Relaxed crystal structures

MgMoO3 (Cc), relaxed in r2SCAN+U:
{"group": "Cc", "cell": {"a": 9.033, "b": 5.165, "c": 5.609, "beta": 123.46}, "sites": [["Mg", "4a", 0, 0.2447, 0], ["Mo", "4a", 0.2077, 0.2493, 0.6186], ["O", "4a", 0.1136, 0.0447, 0.8332], ["O", "4a", 0.2571, 0.4172, 0.3259], ["O", "4a", 0.4509, 0.1074, 0.8314]]}

MgMo4O8 (C2), relaxed in r2SCAN+U:
{"group": "C2", "cell": {"a": 8.647, "b": 8.802, "c": 6.196, "beta": 133.95}, "sites": [["Mg", "2a", 0, 0, 0], ["Mo", "4c", 0.0038, 0.6229, 0.2535], ["Mo", "4c", 0.2476, 0.3728, 0.2504], ["O", "4c", 0.0029, 0.3852, 0.217], ["O", "4c", 0.0036, 0.8697, 0.7365], ["O", "4c", 0.2234, 0.5955, 0.212], ["O", "4c", 0.2432, 0.6361, 0.7392]]}

MoO2 (Pbcn), relaxed in r2SCAN+U:
{"group": "Pbcn", "cell": {"a": 4.667, "b": 5.557, "c": 5.34}, "sites": [["Mo", "4c", 0, 0.1555, 0.25], ["O", "8d", 0.2791, 0.3761, 0.4107]]}

MgMo3O6 (C2), relaxed in r2SCAN+U:
{"group": "C2", "cell": {"a": 10.137, "b": 5.223, "c": 9.019, "beta": 107.17}, "sites": [["Mg", "4c", 0.0916, 0.5, 0.1945], ["Mo", "4c", 0.1408, 0.0038, 0.0448], ["Mo", "4c", 0.1425, 0.4986, 0.5494], ["Mo", "4c", 0.1103, 0.0033, 0.7055], ["O", "2a", 0, 0.3073, 0], ["O", "2b", 0, 0.8105, 0.5], ["O", "4c", -0.0033, 0.3491, 0.6537], ["O", "4c", -0.0031, 0.8456, 0.8452], ["O", "4c", 0.2513, 0.687, 0.7527], ["O", "4c", 0.2518, 0.1564, 0.5922], ["O", "4c", 0.2529, 0.161, 0.9077]]}

MgMo3O6 (Pc), relaxed in r2SCAN+U:
{"group": "Pn", "cell": {"a": 9.081, "b": 5.257, "c": 5.682, "beta": 121.6}, "sites": [["Mg", "2a", 0.105, 0.0075, 0.565], ["Mo", "2a", 0.9064, 0.0045, 0.9599], ["Mo", "2a", 0.5924, 0.4916, 0.5322], ["Mo", "2a", 0.3951, 0.4897, 0.9394], ["O", "2a", 0.0099, 0.3165, 0.246], ["O", "2a", 0.1579, 0.8366, 0.2324], ["O", "2a", 0.8498, 0.862, 0.2432], ["O", "2a", 0.5032, 0.7886, 0.2453], ["O", "2a", 0.6434, 0.342, 0.2385], ["O", "2a", 0.339, 0.345, 0.2427]]}

MgMoO3 (Pnma), relaxed in r2SCAN+U:
{"group": "Pnma", "cell": {"a": 5.316, "b": 7.734, "c": 5.204}, "sites": [["Mg", "4c", 0.0355, 0.25, 1.0116], ["Mo", "4b", 0, 0, 0.5], ["O", "4c", 0.4097, 0.25, 0.1231], ["O", "8d", 0.3208, 0.0685, 0.6666]]}

Mo2O5 (P-1), relaxed in r2SCAN+U:
{"group": "P-1", "cell": {"a": 5.684, "b": 5.735, "c": 7.586, "alpha": 110.27, "beta": 109.65, "gamma": 90.46}, "sites": [["Mo", "1a", 0, 0, 0], ["Mo", "1b", 0, 0, 0.5], ["Mo", "2i", 0.3876, 0.6271, 0.2557], ["O", "2i", 0.0417, 0.9639, 0.7375], ["O", "2i", 0.2528, 0.7486, 0.0665], ["O", "2i", 0.2759, 0.7757, 0.4538], ["O", "2i", 0.2779, 0.3088, 0.6523], ["O", "2i", 0.2919, 0.3007, 0.1567]]}

Mo2O5 (C2/c), relaxed in r2SCAN+U:
{"group": "C2/c", "cell": {"a": 14.113, "b": 5.685, "c": 11.327, "beta": 111.36}, "sites": [["Mo", "4c", 0.25, 0.25, 0], ["Mo", "4b", 0, 0.5, 0], ["Mo", "8f", 0.3731, 0.4717, 0.7986], ["O", "8f", 0.6208, 0.9286, 0.9832], ["O", "8f", 0.266, 0.416, 0.8408], ["O", "8f", 0.4586, 0.2331, 0.8496], ["O", "8f", 0.434, 0.7279, 0.8787], ["O", "8f", 0.3375, 0.5047, 0.6331]]}

Mo2O5 (C2/c), relaxed in HSE06:
{"group": "C2/c", "cell": {"a": 14.018, "b": 5.698, "c": 11.263, "beta": 110.98}, "sites": [["Mo", "4c", 0.25, 0.25, 0], ["Mo", "4b", 0, 0.5, 0], ["Mo", "8f", 0.3722, 0.4792, 0.8017], ["O", "8f", 0.6335, 0.908, 0.9834], ["O", "8f", 0.2666, 0.4306, 0.8496], ["O", "8f", 0.4557, 0.2416, 0.8529], ["O", "8f", 0.4338, 0.7323, 0.8787], ["O", "8f", 0.3331, 0.5135, 0.6352]]}

Mo2O5 (Pmmn), relaxed in r2SCAN+U:
{"group": "Pmmn", "origin": 2, "cell": {"a": 12.207, "b": 3.875, "c": 4.071}, "sites": [["Mo", "4f", 0.0984, 0.25, 0.8924], ["O", "4f", 0.0975, 0.25, 0.4753], ["O", "4f", 0.9326, 0.25, 0.0071], ["O", "2a", 0.25, 0.25, -0.0178]]}

Mo2O5 (Pc), relaxed in r2SCAN+U:
{"group": "Pc", "cell": {"a": 5.702, "b": 12.216, "c": 9.086, "beta": 128.82}, "sites": [["Mo", "2a", 0, 0.0923, 0], ["Mo", "2a", 0.1675, 0.1981, 0.6772], ["Mo", "2a", 0.3732, 0.3047, 0.3813], ["Mo", "2a", 0.5597, 0.405, 0.0661], ["O", "2a", 0.0268, 0.051, 0.5419], ["O", "2a", 0.1474, 0.1239, 0.882], ["O", "2a", 0.208, 0.163, 0.2166], ["O", "2a", 0.2653, 0.2475, 0.5407], ["O", "2a", 0.3306, 0.3329, 0.848], ["O", "2a", 0.4615, 0.3666, 0.2077], ["O", "2a", 0.5113, 0.4526, 0.5255], ["O", "2a", 0.6207, 0.1317, 0.8648], ["O", "2a", 0.7861, 0.2424, 0.5558], ["O", "2a", 0.9396, 0.3708, 0.1876]]}
